Relaxed surfaces of Hf2BN (Cmcm)

Miller indices refer to the conventional cell with roughly a = 3.3 Å, b = 18.7 Å, c = 3.2 Å. A slab's termination, or an adsorbate's site, needn't be the most stable one. Unless it was free, the lattice is the bulk crystal's, which may come from another functional.

A (010) slab (2 B, 4 Hf and 2 N atoms), relaxed in r2SCAN with the first 4 atoms held:
8
Lattice="3.1797 0 0 0 3.3351 0 0 0 22.0614" pbc="T T F"
N 2.385 0 6.156
Hf 0.795 1.668 6.338
Hf 2.385 0 8.425
N 0.795 1.668 8.443
Hf 0.795 1.668 10.636
B 2.385 0 11.551
B 0.795 0 12.44
Hf 2.385 1.668 13.284

A (010) slab (2 B, 4 Hf and 2 N atoms), relaxed in r2SCAN with the first 4 atoms held:
8
Lattice="3.1797 0 0 0 3.3351 0 0 0 22.0614" pbc="T T F"
Hf 2.385 1.668 6.298
B 0.795 0 7.133
B 2.385 0 8.053
Hf 0.795 1.668 8.922
Hf 2.385 0 11.001
N 0.795 1.668 11.206
Hf 0.795 1.668 13.23
N 2.385 0 13.336

A (010) slab with CO added as an adsorbate (8 B, 1 C, 16 Hf, 8 N and 1 O atoms), relaxed in r2SCAN with the first 16 atoms held:
34
Lattice="0 6.6703 0 -6.3593 -3.3351 0 0 0 22.0614" pbc="T T F"
N -3.975 0 6.156
N -0.795 0 6.156
N -3.975 3.335 6.156
N -0.795 3.335 6.156
Hf -5.564 -1.668 6.338
Hf -5.564 1.668 6.338
Hf -2.385 1.668 6.338
Hf -2.385 5.003 6.338
N -5.564 -1.668 8.443
Hf -3.975 0 8.425
Hf -0.795 0 8.425
N -5.564 1.668 8.443
N -2.385 1.668 8.443
Hf -3.975 3.335 8.425
Hf -0.795 3.335 8.425
N -2.385 5.003 8.443
Hf -5.558 -1.672 10.627
Hf -5.571 1.663 10.627
Hf -2.385 1.653 10.628
Hf -2.385 5.023 10.63
B -3.978 -0.009 11.543
B -0.792 -0.009 11.543
B -3.999 3.325 11.458
B -0.771 3.325 11.457
B -2.385 3.339 12.341
B -5.562 -0.01 12.441
B -2.384 0.017 12.44
B -5.567 3.325 12.441
Hf -3.913 -1.729 13.317
Hf -3.947 1.72 13.277
Hf -0.822 1.72 13.277
Hf -0.856 4.941 13.317
C -2.385 3.204 14.04
O -2.384 4.499 14.757

A (010) slab with Hf2N2 beyond the crystal's formula (2 B, 6 Hf and 4 N atoms), relaxed in r2SCAN:
12
Lattice="3.1797 0 0 0 3.3351 0 0 0 26.4511" pbc="T T F"
N 2.385 0 7.486
Hf 0.795 1.668 7.605
N 0.795 1.668 9.636
Hf 2.385 0 9.824
Hf 0.795 1.668 11.89
B 2.385 0 12.74
B 0.795 0 13.711
Hf 2.385 1.668 14.561
Hf 0.795 0 16.627
N 2.385 1.668 16.815
Hf 2.385 1.668 18.846
N 0.795 0 18.965

A (010) slab with B2Hf2 beyond the crystal's formula (4 B, 6 Hf and 2 N atoms), relaxed in r2SCAN:
12
Lattice="3.1797 0 0 0 3.3351 0 0 0 26.9298" pbc="T T F"
Hf 0.795 0 7.51
B 2.385 1.668 8.36
B 0.795 1.668 9.246
Hf 2.385 0 10.159
N 2.385 0 12.378
Hf 0.795 1.668 12.384
Hf 2.385 0 14.546
N 0.795 1.668 14.551
Hf 0.795 1.668 16.771
B 2.385 0 17.683
B 0.795 0 18.57
Hf 2.385 1.668 19.419

A (010) slab with H added as an adsorbate (8 B, 1 H, 16 Hf and 8 N atoms), relaxed in r2SCAN with the first 16 atoms held:
33
Lattice="0 6.6703 0 -6.3593 -3.3351 0 0 0 22.0614" pbc="T T F"
N -3.975 0 6.156
N -0.795 0 6.156
N -3.975 3.335 6.156
N -0.795 3.335 6.156
Hf -5.564 -1.668 6.338
Hf -5.564 1.668 6.338
Hf -2.385 1.668 6.338
Hf -2.385 5.003 6.338
N -5.564 -1.668 8.443
Hf -3.975 0 8.425
Hf -0.795 0 8.425
N -5.564 1.668 8.443
N -2.385 1.668 8.443
Hf -3.975 3.335 8.425
Hf -0.795 3.335 8.425
N -2.385 5.003 8.443
Hf -5.562 -1.668 10.648
Hf -5.568 1.667 10.648
Hf -2.385 1.667 10.628
Hf -2.385 5.002 10.644
B -3.978 -0.007 11.558
B -0.793 -0.007 11.558
B -3.977 3.341 11.559
B -0.793 3.341 11.559
B -2.386 0.02 12.414
B -2.385 3.314 12.415
B -5.566 0 12.464
B -5.565 3.335 12.463
Hf -3.898 -1.668 13.349
Hf -3.97 1.667 13.277
Hf -0.801 1.667 13.277
Hf -0.873 5.003 13.35
H -2.386 5.005 14.747

A (010) slab with H added as an adsorbate (8 B, 1 H, 16 Hf and 8 N atoms), relaxed in r2SCAN with the first 16 atoms held:
33
Lattice="0 6.6703 0 -6.3593 -3.3351 0 0 0 22.0614" pbc="T T F"
N -3.975 0 6.156
N -0.795 0 6.156
N -3.975 3.335 6.156
N -0.795 3.335 6.156
Hf -5.564 -1.668 6.338
Hf -5.564 1.668 6.338
Hf -2.385 1.668 6.338
Hf -2.385 5.003 6.338
N -5.564 -1.668 8.443
Hf -3.975 0 8.425
Hf -0.795 0 8.425
N -5.564 1.668 8.443
N -2.385 1.668 8.443
Hf -3.975 3.335 8.425
Hf -0.795 3.335 8.425
N -2.385 5.003 8.443
Hf -5.57 -1.668 10.64
Hf -5.559 1.668 10.632
Hf -2.391 1.668 10.632
Hf -2.379 5.003 10.64
B -3.975 -0.002 11.554
B -0.795 0 11.56
B -3.975 3.338 11.554
B -0.795 3.335 11.56
B -5.567 0.002 12.449
B -2.382 0.002 12.449
B -5.567 3.333 12.449
B -2.382 3.333 12.449
Hf -3.975 1.668 13.28
Hf -0.792 1.668 13.28
Hf -0.798 5.003 13.28
Hf -3.975 -1.668 13.364
H -3.975 -1.668 15.287

A (010) slab with N added as an adsorbate (8 B, 16 Hf and 9 N atoms), relaxed in r2SCAN with the first 16 atoms held:
33
Lattice="0 6.6703 0 -6.3593 -3.3351 0 0 0 22.0614" pbc="T T F"
N -3.975 0 6.156
N -0.795 0 6.156
N -3.975 3.335 6.156
N -0.795 3.335 6.156
Hf -5.564 -1.668 6.338
Hf -5.564 1.668 6.338
Hf -2.385 1.668 6.338
Hf -2.385 5.003 6.338
N -5.564 -1.668 8.443
Hf -3.975 0 8.425
Hf -0.795 0 8.425
N -5.564 1.668 8.443
N -2.385 1.668 8.443
Hf -3.975 3.335 8.425
Hf -0.795 3.335 8.425
N -2.385 5.003 8.443
Hf -5.563 -1.701 10.633
Hf -5.563 1.699 10.633
Hf -2.384 1.667 10.637
Hf -2.384 5.002 10.637
B -3.954 -0.001 11.491
B -0.813 3.334 11.49
B -0.801 -0.001 11.593
B -3.966 3.334 11.594
B -5.563 -0.001 12.33
B -2.383 -0.001 12.445
B -2.385 3.334 12.445
B -5.564 3.334 12.499
Hf -4.021 -1.598 13.303
Hf -4.021 1.596 13.302
Hf -0.748 1.737 13.301
Hf -0.748 4.932 13.301
N -5.565 -0.001 13.903

A (010) slab with Cl added as an adsorbate (8 B, 1 Cl, 16 Hf and 8 N atoms), relaxed in r2SCAN with the first 16 atoms held:
33
Lattice="0 6.6703 0 -6.3593 -3.3351 0 0 0 22.0614" pbc="T T F"
N -3.975 0 6.156
N -0.795 0 6.156
N -3.975 3.335 6.156
N -0.795 3.335 6.156
Hf -5.564 -1.668 6.338
Hf -5.564 1.668 6.338
Hf -2.385 1.668 6.338
Hf -2.385 5.003 6.338
N -5.564 -1.668 8.443
Hf -3.975 0 8.425
Hf -0.795 0 8.425
N -5.564 1.668 8.443
N -2.385 1.668 8.443
Hf -3.975 3.335 8.425
Hf -0.795 3.335 8.425
N -2.385 5.003 8.443
Hf -5.565 -1.667 10.624
Hf -5.565 1.668 10.634
Hf -2.384 1.668 10.638
Hf -2.386 5.003 10.638
B -3.974 0.011 11.536
B -0.796 -0.011 11.536
B -3.974 3.324 11.536
B -0.796 3.346 11.536
B -5.565 -0.009 12.42
B -5.565 3.344 12.42
B -2.385 0 12.461
B -2.385 3.335 12.461
Hf -3.985 -1.667 13.249
Hf -0.785 1.668 13.249
Hf -4.021 1.668 13.33
Hf -0.749 5.003 13.33
Cl -5.564 1.668 15.454

A (010) slab with Cl added as an adsorbate (8 B, 1 Cl, 16 Hf and 8 N atoms), relaxed in r2SCAN with the first 16 atoms held:
33
Lattice="0 6.6703 0 -6.3593 -3.3351 0 0 0 22.0614" pbc="T T F"
N -3.975 0 6.156
N -0.795 0 6.156
N -3.975 3.335 6.156
N -0.795 3.335 6.156
Hf -5.564 -1.668 6.338
Hf -5.564 1.668 6.338
Hf -2.385 1.668 6.338
Hf -2.385 5.003 6.338
N -5.564 -1.668 8.443
Hf -3.975 0 8.425
Hf -0.795 0 8.425
N -5.564 1.668 8.443
N -2.385 1.668 8.443
Hf -3.975 3.335 8.425
Hf -0.795 3.335 8.425
N -2.385 5.003 8.443
Hf -5.568 -1.668 10.635
Hf -5.556 1.668 10.625
Hf -2.393 1.668 10.625
Hf -2.381 5.003 10.635
B -3.975 -0.007 11.537
B -0.795 0 11.535
B -3.975 3.342 11.537
B -0.795 3.335 11.535
B -5.564 0.001 12.447
B -2.385 0.001 12.447
B -5.564 3.334 12.447
B -2.385 3.334 12.447
Hf -3.975 1.668 13.254
Hf -0.8 1.668 13.257
Hf -0.79 5.003 13.257
Hf -3.975 -1.668 13.359
Cl -3.975 -1.668 15.776

A (010) slab with OH added as an adsorbate (8 B, 1 H, 16 Hf, 8 N and 1 O atoms), relaxed in r2SCAN with the first 16 atoms held:
34
Lattice="0 6.6703 0 -6.3593 -3.3351 0 0 0 22.0614" pbc="T T F"
N -3.975 0 6.156
N -0.795 0 6.156
N -3.975 3.335 6.156
N -0.795 3.335 6.156
Hf -5.564 -1.668 6.338
Hf -5.564 1.668 6.338
Hf -2.385 1.668 6.338
Hf -2.385 5.003 6.338
N -5.564 -1.668 8.443
Hf -3.975 0 8.425
Hf -0.795 0 8.425
N -5.564 1.668 8.443
N -2.385 1.668 8.443
Hf -3.975 3.335 8.425
Hf -0.795 3.335 8.425
N -2.385 5.003 8.443
Hf -5.564 -1.67 10.637
Hf -5.564 1.668 10.624
Hf -2.383 1.667 10.644
Hf -2.386 5.002 10.644
B -3.974 -0.009 11.531
B -0.799 0.01 11.536
B -3.97 3.345 11.536
B -0.795 3.326 11.531
B -5.564 0.016 12.398
B -5.564 3.317 12.405
B -2.39 -0.002 12.463
B -2.38 3.333 12.463
Hf -4.051 -1.67 13.348
Hf -3.989 1.665 13.255
Hf -0.719 1.665 13.348
Hf -0.781 5 13.255
O -5.564 -1.747 14.946
H -5.564 -1.027 15.586
